Relaxed structures: Pna21 ZnSiN2(010) on P-43m Cu3TaS4(110)

3 cells of ZnSiN2(010) on 2 of Cu3TaS4(110), with [100] along [001]; the film is strained by +4.2% and +2.4% in the plane and −1.9% along its normal. The learned potential PET-MAD placed the film on the substrate, for up to three pairs of terminations. DFT then relaxed up to 6 Å on each side of the interface, with the rest of the substrate held and the rest of the film rigid, and the same atoms of each slab alone.

The interface (30 Cu, 72 N, 40 S, 36 Si, 10 Ta and 36 Zn atoms), relaxed in r2SCAN+rVV10:
224
Lattice="5.4481 0 0 0 15.4094 0 0 0 51.2" pbc="T T F"
S 4.171 4.212 6.695
S 4.171 11.917 6.695
Cu 2.97 6 7.146
Cu 2.97 13.704 7.146
Ta 2.741 3.852 8.51
Ta 2.741 11.557 8.51
S 1.366 2.035 8.554
Cu 0.016 3.923 8.609
S 1.366 9.74 8.554
Cu 0.016 11.628 8.609
S 1.402 5.798 8.696
S 1.402 13.502 8.696
S 4.036 3.804 10.426
S 4.036 11.508 10.426
Cu 2.653 1.918 10.471
Cu 2.778 5.724 10.547
S 4.054 7.703 10.546
Cu 2.653 9.622 10.471
Cu 2.778 13.429 10.547
S 4.054 15.408 10.546
Cu 0 0 12.425
Ta 2.724 0 12.425
S 1.391 1.885 12.425
S 1.391 5.819 12.425
Cu 0 7.705 12.425
Ta 2.724 7.705 12.425
S 1.391 9.59 12.425
S 1.391 13.524 12.425
S 4.057 0 14.311
S 4.057 7.705 14.311
Cu 2.724 1.926 14.351
S 4.057 3.852 14.392
Cu 2.724 5.779 14.351
Cu 2.724 9.631 14.351
S 4.057 11.557 14.392
Cu 2.724 13.483 14.351
S 1.391 1.967 16.277
Cu 0 3.852 16.277
Ta 2.724 3.852 16.277
S 1.391 5.738 16.277
S 1.391 9.672 16.277
Cu 0 11.557 16.277
Ta 2.724 11.557 16.277
S 1.391 13.443 16.277
S 4.057 0 18.244
Cu 2.724 1.926 18.204
S 4.057 3.852 18.163
Cu 2.724 5.779 18.204
S 4.057 7.705 18.244
Cu 2.724 9.631 18.204
S 4.057 11.557 18.163
Cu 2.724 13.483 18.204
Cu 0 0 20.13
Ta 2.724 0 20.13
S 1.391 1.885 20.13
S 1.391 5.819 20.13
Cu 0 7.705 20.13
Ta 2.724 7.705 20.13
S 1.391 9.59 20.13
S 1.391 13.524 20.13
Cu 2.857 13.419 21.897
Cu 2.756 1.91 21.982
S 4.023 7.701 22.04
S 4.096 15.391 21.987
S 4.085 3.82 22.102
Cu 2.738 5.74 22.14
S 3.975 11.481 22.111
Cu 2.627 9.61 22.229
S 1.262 13.47 23.533
Cu 0.164 11.486 23.578
S 1.434 1.812 23.847
Cu 0.106 3.671 23.865
Ta 2.802 3.615 24.024
Ta 2.779 11.822 24.096
S 1.563 5.58 24.197
S 1.543 9.864 24.289
S 4.061 13.025 25.655
Cu 0.828 13.139 25.691
S 4.259 3.456 25.813
Cu 3.006 5.393 25.945
N 1.488 3.01 27.444
N 1.398 8.184 27.429
N 1.497 13.329 27.444
Si 3.074 12.707 27.635
N 3.274 0.79 27.726
Si 3.043 2.468 27.688
Zn 1.298 4.871 27.733
Zn 1.429 10.092 27.671
Zn 1.517 15.285 27.68
N 3.199 5.945 27.78
N 3.17 11.021 27.79
Si 2.849 7.601 27.907
N 3.954 3.319 28.911
N 3.913 8.461 28.919
N 3.94 13.585 28.865
Zn 0.38 2.459 28.987
Zn 0.309 7.635 29.01
Zn 0.365 12.766 29.007
Si 4.01 15.351 29.034
Si 3.978 5.061 29.097
Si 3.957 10.236 29.084
N 0.263 0.411 29.223
N 0.215 10.701 29.239
N 0.214 5.577 29.253
N 2.986 0.39 30.444
N 2.953 5.551 30.458
N 2.957 10.67 30.491
Zn 3.106 2.478 30.612
Si 1.247 5.053 30.624
Si 1.242 10.202 30.612
Zn 3.111 12.775 30.601
Si 1.271 15.325 30.603
Zn 3.086 7.644 30.682
N 1.187 13.565 30.749
N 1.185 3.301 30.757
N 1.167 8.435 30.755
N 0.56 0.728 31.978
N 0.542 5.868 31.991
N 0.541 11.002 31.993
Si 0.483 2.489 32.129
Zn 4.076 5.047 32.142
Si 0.476 7.631 32.136
Zn 4.074 10.208 32.14
Si 0.481 12.767 32.13
Zn 4.082 15.33 32.126
N 4.221 2.975 32.291
N 4.22 8.116 32.3
N 4.222 13.25 32.291
N 1.497 2.978 33.499
N 1.497 8.114 33.499
N 1.497 13.251 33.499
Si 3.203 2.491 33.66
Zn 1.353 5.061 33.671
Si 3.203 7.628 33.66
Zn 1.353 10.198 33.671
Si 3.203 12.764 33.66
Zn 1.353 15.334 33.671
N 3.276 0.727 33.822
N 3.276 5.864 33.822
N 3.276 11 33.822
N 3.902 3.297 35.04
N 3.902 8.434 35.04
N 3.902 13.57 35.04
Zn 0.388 2.495 35.188
Si 3.981 5.061 35.202
Zn 0.388 7.632 35.188
Si 3.981 10.198 35.202
Zn 0.388 12.768 35.188
Si 3.981 15.334 35.202
N 0.242 0.412 35.357
N 0.242 5.548 35.357
N 0.242 10.685 35.357
N 2.966 0.415 36.567
N 2.966 5.551 36.567
N 2.966 10.688 36.567
Zn 3.111 2.497 36.735
Si 1.257 5.064 36.725
Zn 3.111 7.634 36.735
Si 1.257 10.2 36.725
Zn 3.111 12.77 36.735
Si 1.257 15.337 36.725
N 1.175 3.298 36.882
N 1.175 8.434 36.882
N 1.175 13.571 36.882
N 0.547 0.727 38.106
N 0.547 5.864 38.106
N 0.547 11 38.106
Si 0.479 2.493 38.264
Zn 4.075 5.06 38.253
Si 0.479 7.629 38.264
Zn 4.075 10.196 38.253
Si 0.479 12.765 38.264
Zn 4.075 15.333 38.253
N 4.221 2.974 38.423
N 4.221 8.111 38.423
N 4.221 13.247 38.423
N 1.497 2.978 39.625
N 1.497 8.114 39.625
N 1.497 13.251 39.625
Si 3.205 2.488 39.793
Zn 1.353 5.06 39.786
Si 3.205 7.625 39.793
Zn 1.353 10.196 39.786
Si 3.205 12.761 39.793
Zn 1.353 15.333 39.786
N 3.271 0.724 39.937
N 3.271 5.861 39.937
N 3.271 10.997 39.937
N 3.9 3.29 41.176
N 3.9 8.427 41.176
N 3.9 13.563 41.176
Zn 0.374 2.493 41.26
Si 3.97 5.053 41.316
Zn 0.374 7.629 41.26
Si 3.97 10.19 41.316
Zn 0.374 12.766 41.26
Si 3.97 15.326 41.316
N 0.242 0.399 41.454
N 0.242 5.535 41.454
N 0.242 10.672 41.454
N 2.955 0.42 42.693
N 2.955 5.556 42.693
N 2.955 10.693 42.693
Si 1.26 5.084 42.855
Si 1.26 10.22 42.855
Si 1.26 15.357 42.855
Zn 3.056 2.483 42.958
N 1.209 3.318 43.033
Zn 3.056 7.62 42.958
N 1.209 8.455 43.033
Zn 3.056 12.756 42.958
N 1.209 13.591 43.033
Si 0.16 2.418 44.042
Si 0.16 7.555 44.042
Si 0.16 12.691 44.042
N 0.485 0.78 44.16
Zn 4.2 4.937 44.244
N 0.485 5.917 44.16
Zn 4.2 10.074 44.244
N 0.485 11.053 44.16
Zn 4.2 15.21 44.244
N 4.171 3.055 44.522
N 4.171 8.192 44.522
N 4.171 13.328 44.522

The strained slab of Pna21 ZnSiN2(010) alone (72 N, 36 Si and 36 Zn atoms), relaxed in r2SCAN+rVV10:
144
Lattice="5.4481 0 0 0 15.4094 0 0 0 30.24" pbc="T T F"
N 1.449 3.045 6.564
N 1.449 8.181 6.564
N 1.449 13.318 6.564
Zn 1.472 4.934 6.837
Zn 1.472 10.071 6.837
Zn 1.472 15.207 6.837
N 3.218 0.777 6.918
N 3.217 5.913 6.918
N 3.218 11.05 6.918
Si 2.894 2.415 7.024
Si 2.894 7.552 7.024
Si 2.894 12.688 7.024
N 3.941 3.316 8.044
N 3.941 8.453 8.044
N 3.941 13.589 8.044
Zn 0.34 2.477 8.13
Zn 0.34 7.613 8.13
Zn 0.34 12.75 8.13
Si 3.993 5.083 8.22
Si 3.993 10.219 8.22
Si 3.993 15.356 8.22
N 0.241 0.419 8.389
N 0.241 5.556 8.388
N 0.241 10.692 8.388
N 2.975 0.394 9.623
N 2.975 5.53 9.622
N 2.975 10.666 9.623
Zn 3.107 2.49 9.815
Si 1.259 5.051 9.763
Zn 3.107 7.626 9.815
Si 1.259 10.188 9.763
Zn 3.107 12.762 9.815
Si 1.259 15.324 9.764
N 1.186 3.29 9.906
N 1.186 8.427 9.906
N 1.186 13.563 9.906
N 0.557 0.723 11.144
N 0.558 5.859 11.143
N 0.558 10.996 11.144
Si 0.491 2.486 11.287
Zn 4.087 5.055 11.292
Si 0.491 7.623 11.287
Zn 4.087 10.192 11.293
Si 0.491 12.759 11.287
Zn 4.087 15.328 11.292
N 4.232 2.973 11.453
N 4.232 8.11 11.453
N 4.232 13.246 11.453
N 1.506 2.972 12.657
N 1.506 8.108 12.657
N 1.506 13.245 12.657
Si 3.212 2.486 12.818
Zn 1.362 5.056 12.829
Si 3.212 7.622 12.818
Zn 1.362 10.192 12.829
Si 3.212 12.759 12.818
Zn 1.362 15.329 12.829
N 3.285 0.721 12.98
N 3.285 5.858 12.98
N 3.285 10.994 12.98
N 3.911 3.291 14.198
N 3.911 8.428 14.198
N 3.911 13.564 14.198
Zn 0.397 2.49 14.346
Zn 0.397 7.626 14.346
Zn 0.397 12.763 14.346
Si 3.99 5.056 14.36
Si 3.99 10.192 14.36
Si 3.99 15.329 14.36
N 0.251 0.406 14.515
N 0.251 5.543 14.515
N 0.251 10.679 14.515
N 2.974 0.409 15.725
N 2.974 5.545 15.725
N 2.974 10.682 15.725
Zn 3.12 2.491 15.893
Si 1.266 5.058 15.883
Zn 3.12 7.628 15.893
Si 1.266 10.194 15.883
Zn 3.12 12.764 15.893
Si 1.266 15.331 15.883
N 1.184 3.292 16.04
N 1.184 8.428 16.04
N 1.184 13.565 16.04
N 0.556 0.722 17.264
N 0.556 5.858 17.264
N 0.556 10.995 17.264
Si 0.488 2.487 17.422
Zn 4.084 5.054 17.411
Si 0.488 7.623 17.422
Zn 4.084 10.191 17.411
Si 0.488 12.76 17.422
Zn 4.084 15.327 17.411
N 4.229 2.968 17.581
N 4.229 8.105 17.581
N 4.229 13.241 17.581
N 1.506 2.972 18.783
N 1.506 8.108 18.783
N 1.506 13.245 18.783
Zn 1.362 5.054 18.944
Zn 1.362 10.19 18.944
Zn 1.362 15.327 18.944
Si 3.214 2.483 18.951
Si 3.214 7.619 18.951
Si 3.214 12.756 18.951
N 3.28 0.718 19.095
N 3.28 5.855 19.095
N 3.28 10.991 19.095
N 3.909 3.284 20.334
N 3.909 8.421 20.334
N 3.909 13.557 20.334
Zn 0.383 2.487 20.418
Zn 0.383 7.624 20.418
Zn 0.383 12.76 20.418
Si 3.979 5.048 20.474
Si 3.979 10.184 20.474
Si 3.979 15.321 20.474
N 0.251 0.393 20.612
N 0.251 5.529 20.612
N 0.251 10.666 20.612
N 2.964 0.414 21.851
N 2.964 5.55 21.851
N 2.964 10.687 21.851
Si 1.269 5.078 22.013
Si 1.269 10.215 22.013
Si 1.269 15.351 22.013
Zn 3.065 2.477 22.116
Zn 3.065 7.614 22.116
Zn 3.065 12.75 22.116
N 1.218 3.312 22.191
N 1.218 8.449 22.191
N 1.218 13.585 22.191
Si 0.169 2.413 23.2
Si 0.169 7.549 23.2
Si 0.169 12.686 23.2
N 0.494 0.774 23.318
N 0.494 5.911 23.318
N 0.494 11.047 23.318
Zn 4.209 4.932 23.402
Zn 4.209 10.068 23.402
Zn 4.209 15.205 23.402
N 4.18 3.05 23.68
N 4.18 8.186 23.68
N 4.18 13.322 23.68

The interface (30 Cu, 72 N, 40 S, 36 Si, 10 Ta and 36 Zn atoms), relaxed in r2SCAN+rVV10:
224
Lattice="5.4481 0 0 0 15.4094 0 0 0 51.2" pbc="T T F"
S 4.171 4.212 6.615
S 4.171 11.917 6.615
Cu 2.97 6 7.066
Cu 2.97 13.704 7.066
Ta 2.741 3.852 8.43
Ta 2.741 11.557 8.43
S 1.366 2.035 8.474
Cu 0.016 3.923 8.528
S 1.366 9.74 8.474
Cu 0.016 11.628 8.528
S 1.402 5.798 8.615
S 1.402 13.502 8.615
S 4.036 3.804 10.346
S 4.036 11.508 10.346
Cu 2.653 1.918 10.391
Cu 2.653 9.622 10.391
Cu 2.778 5.724 10.467
S 4.054 7.703 10.465
Cu 2.778 13.429 10.467
S 4.054 15.408 10.465
Cu 0 0 12.345
Ta 2.724 0 12.345
S 1.391 1.885 12.345
S 1.391 5.819 12.345
Cu 0 7.705 12.345
Ta 2.724 7.705 12.345
S 1.391 9.59 12.345
S 1.391 13.524 12.345
S 4.057 0 14.23
S 4.057 7.705 14.23
Cu 2.724 1.926 14.271
S 4.057 3.852 14.312
Cu 2.724 5.779 14.271
Cu 2.724 9.631 14.271
S 4.057 11.557 14.312
Cu 2.724 13.483 14.271
S 1.391 1.967 16.197
Cu 0 3.852 16.197
Ta 2.724 3.852 16.197
S 1.391 5.738 16.197
S 1.391 9.672 16.197
Cu 0 11.557 16.197
Ta 2.724 11.557 16.197
S 1.391 13.443 16.197
Cu 2.724 1.926 18.123
S 4.057 3.852 18.082
Cu 2.724 5.779 18.123
Cu 2.724 9.631 18.123
S 4.057 11.557 18.082
Cu 2.724 13.483 18.123
S 4.057 0 18.164
S 4.057 7.705 18.164
Cu 0 0 20.049
Ta 2.724 0 20.049
S 1.391 1.885 20.049
S 1.391 5.819 20.049
Cu 0 7.705 20.049
Ta 2.724 7.705 20.049
S 1.391 9.59 20.049
S 1.391 13.524 20.049
Cu 2.879 9.689 21.815
S 4.039 0.056 21.942
S 4.075 7.676 21.915
S 4.31 11.549 21.863
Cu 2.597 5.842 22.032
Cu 2.902 13.425 21.951
Cu 2.54 1.938 22.089
S 3.817 3.89 22.151
Cu 0.374 11.489 23.69
S 1.692 9.616 23.77
Ta 3.111 11.396 23.829
Cu 5.214 3.967 23.93
S 1.128 5.901 23.87
S 1.149 2.116 23.973
Ta 2.45 3.986 24.014
S 1.79 13.315 23.993
S 4.555 11.328 25.628
Cu 2.368 6.184 25.721
S 3.747 4.342 25.892
Cu 2.813 12.8 25.967
N 2.447 7.135 27.407
N 2.435 1.927 27.528
Zn 0.51 11.378 27.621
Si 2.38 3.558 27.749
N 2.231 12.304 27.69
Zn 0.739 1.141 27.767
Zn 0.737 6.191 27.794
N 0.703 9.409 27.842
N 0.814 4.267 27.863
Si 2.217 8.707 27.877
N 0.568 14.609 27.862
Si 2.103 13.939 27.977
N 3.405 9.389 28.904
N 3.471 4.255 28.951
Zn 3.315 6.268 29.044
N 3.325 14.562 29.014
Zn 3.288 1.21 29.104
Si 5.166 3.747 29.12
Si 5.097 8.879 29.107
Zn 3.234 11.435 29.132
Si 5.01 14.041 29.154
N 5.169 1.998 29.317
N 5.176 7.12 29.279
N 5.098 12.268 29.295
N 0.288 9.693 30.533
N 0.348 4.561 30.556
N 0.275 14.828 30.567
Si 0.399 1.192 30.705
Zn 2.28 3.751 30.661
Si 0.415 6.315 30.694
Zn 2.201 8.889 30.721
Si 0.372 11.463 30.678
Zn 2.182 14.036 30.75
N 2.126 6.822 30.81
N 2.081 11.943 30.84
N 2.102 1.672 30.857
N 4.833 6.823 32.043
N 4.822 1.682 32.065
N 4.813 11.946 32.051
Si 3.117 1.197 32.204
Zn 4.97 3.757 32.215
Si 3.126 6.328 32.195
Zn 4.957 8.896 32.223
Si 3.107 11.467 32.2
Zn 4.948 14.028 32.239
N 3.047 4.571 32.363
N 3.035 9.702 32.357
N 3.039 14.839 32.372
N 2.418 1.998 33.586
N 2.418 7.134 33.586
N 2.418 12.271 33.586
Zn 0.484 1.196 33.734
Si 2.339 3.762 33.748
Zn 0.484 6.332 33.734
Si 2.339 8.899 33.748
Zn 0.484 11.469 33.734
Si 2.339 14.035 33.748
N 0.63 4.249 33.903
N 0.63 9.385 33.903
N 0.63 14.522 33.903
N 3.354 4.252 35.113
N 3.354 9.388 35.113
N 3.354 14.525 35.113
Zn 3.209 1.198 35.281
Si 5.063 3.764 35.271
Zn 3.209 6.334 35.281
Si 5.063 8.901 35.271
Zn 3.209 11.471 35.281
Si 5.063 14.037 35.271
N 5.145 1.998 35.428
N 5.145 7.135 35.428
N 5.145 12.271 35.428
N 0.324 4.564 36.652
N 0.324 9.701 36.652
N 0.324 14.837 36.652
Si 0.392 1.193 36.81
Zn 2.245 3.76 36.799
Si 0.392 6.329 36.81
Zn 2.245 8.897 36.799
Si 0.392 11.466 36.81
Zn 2.245 14.033 36.799
N 2.099 1.675 36.969
N 2.099 6.811 36.969
N 2.099 11.947 36.969
N 4.822 1.678 38.171
N 4.822 6.815 38.171
N 4.822 11.951 38.171
Si 3.117 1.192 38.331
Zn 4.967 3.762 38.343
Si 3.117 6.328 38.331
Zn 4.967 8.898 38.343
Si 3.117 11.465 38.331
Zn 4.967 14.035 38.343
N 3.044 4.564 38.493
N 3.044 9.701 38.493
N 3.044 14.837 38.493
N 2.418 1.998 39.711
N 2.418 7.134 39.711
N 2.418 12.271 39.711
Zn 0.496 1.189 39.846
Zn 0.496 6.325 39.846
Zn 0.496 11.462 39.846
Si 2.344 3.762 39.878
Si 2.344 8.899 39.878
Si 2.344 14.035 39.878
N 0.637 4.247 40.019
N 0.637 9.384 40.019
N 0.637 14.52 40.019
N 3.354 4.243 41.246
N 3.354 9.38 41.246
N 3.354 14.516 41.246
Zn 3.239 1.185 41.353
Si 5.064 3.755 41.378
Zn 3.239 6.321 41.353
Si 5.064 8.891 41.378
Zn 3.239 11.457 41.353
Si 5.064 14.028 41.378
N 5.162 1.986 41.528
N 5.162 7.122 41.528
N 5.162 12.258 41.528
N 0.3 4.553 42.783
N 0.3 9.689 42.783
N 0.3 14.826 42.783
Si 0.38 1.177 42.95
Zn 2.16 3.738 43.03
Si 0.38 6.313 42.95
Zn 2.16 8.875 43.03
Si 0.38 11.45 42.95
Zn 2.16 14.011 43.03
N 2.067 1.7 43.135
N 2.067 6.837 43.135
N 2.067 11.973 43.135
Si 3.265 0.965 44.131
Si 3.265 6.101 44.131
Si 3.265 11.238 44.131
N 4.78 1.71 44.233
N 4.78 6.847 44.233
N 4.78 11.983 44.233
Zn 4.67 3.634 44.288
Zn 4.67 8.771 44.288
Zn 4.67 13.907 44.288
N 3.039 4.553 44.598
N 3.039 9.689 44.598
N 3.039 14.826 44.598

The strained slab of Pna21 ZnSiN2(010) alone (72 N, 36 Si and 36 Zn atoms), relaxed in r2SCAN+rVV10:
144
Lattice="5.4481 0 0 0 15.4094 0 0 0 30.24" pbc="T T F"
N 2.423 1.978 6.564
N 2.423 7.115 6.564
N 2.423 12.251 6.564
Zn 0.772 1.078 6.861
N 0.692 4.278 6.928
Zn 0.772 6.214 6.861
N 0.692 9.415 6.928
Zn 0.772 11.351 6.861
N 0.692 14.551 6.928
Si 2.206 3.534 7.011
Si 2.206 8.671 7.011
Si 2.206 13.807 7.011
N 3.401 4.269 8.017
N 3.401 9.406 8.017
N 3.401 14.542 8.017
Zn 3.306 1.171 8.127
Zn 3.306 6.307 8.127
Zn 3.306 11.444 8.127
Si 5.086 3.748 8.204
Si 5.086 8.885 8.204
Si 5.086 14.021 8.204
N 5.162 1.99 8.379
N 5.162 7.127 8.38
N 5.162 12.263 8.379
N 0.302 4.557 9.63
N 0.302 9.694 9.629
N 0.302 14.83 9.63
Si 0.4 1.187 9.778
Zn 2.217 3.754 9.804
Si 0.399 6.324 9.778
Zn 2.217 8.89 9.804
Si 0.4 11.46 9.778
Zn 2.217 14.027 9.804
N 2.107 1.674 9.917
N 2.107 6.811 9.917
N 2.107 11.947 9.917
N 4.826 1.68 11.137
N 4.826 6.817 11.138
N 4.826 11.953 11.137
Si 3.119 1.195 11.28
Zn 4.962 3.757 11.308
Si 3.119 6.332 11.279
Zn 4.962 8.893 11.308
Si 3.119 11.468 11.279
Zn 4.962 14.03 11.308
N 3.044 4.567 11.445
N 3.044 9.704 11.445
N 3.044 14.84 11.445
N 2.423 1.998 12.668
N 2.423 7.134 12.668
N 2.423 12.271 12.668
Zn 0.489 1.196 12.817
Si 2.344 3.762 12.831
Zn 0.489 6.332 12.817
Si 2.344 8.899 12.831
Zn 0.489 11.469 12.817
Si 2.344 14.035 12.831
N 0.635 4.249 12.985
N 0.635 9.385 12.985
N 0.635 14.522 12.985
N 3.359 4.252 14.195
N 3.359 9.388 14.195
N 3.359 14.525 14.195
Zn 3.214 1.198 14.363
Si 5.068 3.764 14.353
Zn 3.214 6.334 14.363
Si 5.068 8.901 14.353
Zn 3.214 11.471 14.363
Si 5.068 14.037 14.353
N 5.15 1.998 14.51
N 5.15 7.135 14.51
N 5.15 12.271 14.51
N 0.329 4.564 15.734
N 0.329 9.701 15.734
N 0.329 14.838 15.734
Si 0.397 1.193 15.892
Zn 2.25 3.76 15.881
Si 0.397 6.33 15.892
Zn 2.25 8.897 15.881
Si 0.397 11.466 15.892
Zn 2.25 14.033 15.881
N 2.104 1.675 16.052
N 2.104 6.811 16.052
N 2.104 11.947 16.052
N 4.827 1.678 17.253
N 4.827 6.815 17.253
N 4.827 11.951 17.253
Si 3.122 1.192 17.413
Zn 4.972 3.762 17.425
Si 3.122 6.328 17.413
Zn 4.972 8.899 17.425
Si 3.122 11.465 17.413
Zn 4.972 14.035 17.425
N 3.049 4.564 17.576
N 3.049 9.701 17.576
N 3.049 14.837 17.576
N 2.423 1.998 18.794
N 2.423 7.134 18.794
N 2.423 12.271 18.794
Zn 0.501 1.189 18.928
Zn 0.501 6.325 18.928
Zn 0.501 11.462 18.928
Si 2.349 3.762 18.96
Si 2.349 8.899 18.96
Si 2.349 14.035 18.96
N 0.641 4.247 19.101
N 0.641 9.384 19.101
N 0.641 14.52 19.101
N 3.359 4.243 20.329
N 3.359 9.38 20.329
N 3.359 14.516 20.329
Zn 3.244 1.185 20.435
Zn 3.244 6.321 20.435
Zn 3.244 11.458 20.435
Si 5.069 3.755 20.46
Si 5.069 8.892 20.46
Si 5.069 14.028 20.46
N 5.167 1.986 20.61
N 5.167 7.122 20.61
N 5.167 12.259 20.61
N 0.305 4.553 21.866
N 0.305 9.689 21.866
N 0.305 14.826 21.866
Si 0.385 1.177 22.033
Si 0.385 6.313 22.033
Si 0.385 11.45 22.033
Zn 2.165 3.738 22.112
Zn 2.165 8.875 22.112
Zn 2.165 14.011 22.112
N 2.072 1.7 22.217
N 2.072 6.837 22.217
N 2.072 11.973 22.217
Si 3.27 0.965 23.213
Si 3.27 6.101 23.213
Si 3.27 11.238 23.213
N 4.785 1.711 23.316
N 4.785 6.847 23.316
N 4.785 11.984 23.316
Zn 4.675 3.634 23.371
Zn 4.675 8.771 23.371
Zn 4.675 13.907 23.371
N 3.044 4.553 23.68
N 3.044 9.689 23.68
N 3.044 14.826 23.68
